Relaxed surfaces of Cs35Au36 (Pmm2)

Miller indices refer to the conventional cell with roughly a = 5.0 Å, b = 5.0 Å, c = 111.6 Å. A slab's termination, or an adsorbate's site, needn't be the most stable one. Unless it was free, the lattice is the bulk crystal's, which may come from another functional.

A (001) slab (36 Au and 35 Cs atoms), relaxed in r2SCAN with the first 63 atoms held:
71
Lattice="4.9908 0 0 0 5.0665 0 0 0 125.5709" pbc="T T F"
Au 2.495 2.533 13.331
Au 0 2.533 14.558
Cs 2.495 0 15.751
Cs 0 2.533 18.414
Au 2.495 0 19.472
Au 0 0 20.988
Cs 2.495 2.533 22.03
Cs 0 0 24.789
Au 2.495 2.533 25.804
Au 0 2.533 27.346
Cs 2.495 0 28.374
Cs 0 2.533 31.139
Au 2.495 0 32.154
Au 0 0 33.698
Cs 2.495 2.533 34.722
Cs 0 0 37.489
Au 2.495 2.533 38.505
Au 0 2.533 40.05
Cs 2.495 0 41.072
Cs 0 2.533 43.839
Au 2.495 0 44.856
Au 0 0 46.401
Cs 2.495 2.533 47.423
Cs 0 0 50.19
Au 2.495 2.533 51.208
Au 0 2.533 52.753
Cs 2.495 0 53.773
Cs 0 2.533 56.541
Au 2.495 0 57.559
Au 0 0 59.103
Cs 2.495 2.533 60.122
Cs 0 0 62.896
Au 2.495 2.533 63.901
Au 0 2.533 65.464
Cs 2.495 0 66.479
Cs 0 2.533 69.278
Au 2.495 0 70.281
Au 2.495 2.533 71.865
Cs 0 0 72.867
Cs 2.495 2.533 75.666
Au 0 0 76.682
Au 2.495 0 78.244
Cs 0 2.533 79.25
Cs 2.495 0 82.023
Au 0 2.533 83.042
Au 2.495 2.533 84.586
Cs 0 0 85.605
Cs 2.495 2.533 88.372
Au 0 0 89.393
Au 2.495 0 90.938
Cs 0 2.533 91.955
Cs 2.495 0 94.722
Au 0 2.533 95.745
Au 2.495 2.533 97.289
Cs 0 0 98.306
Cs 2.495 2.533 101.072
Au 0 0 102.096
Au 2.495 0 103.641
Cs 0 2.533 104.656
Cs 2.495 0 107.421
Au 0 2.533 108.449
Au 2.495 2.533 109.99
Cs 0 0 111.006
Cs 2.495 0 8.178
Au 0 2.533 9.413
Au 2.495 2.533 10.616
Cs 0 0 11.99
Cs 2.495 2.533 113.77
Au 0 0 114.801
Au 2.495 0 116.332
Cs 0 2.533 117.364
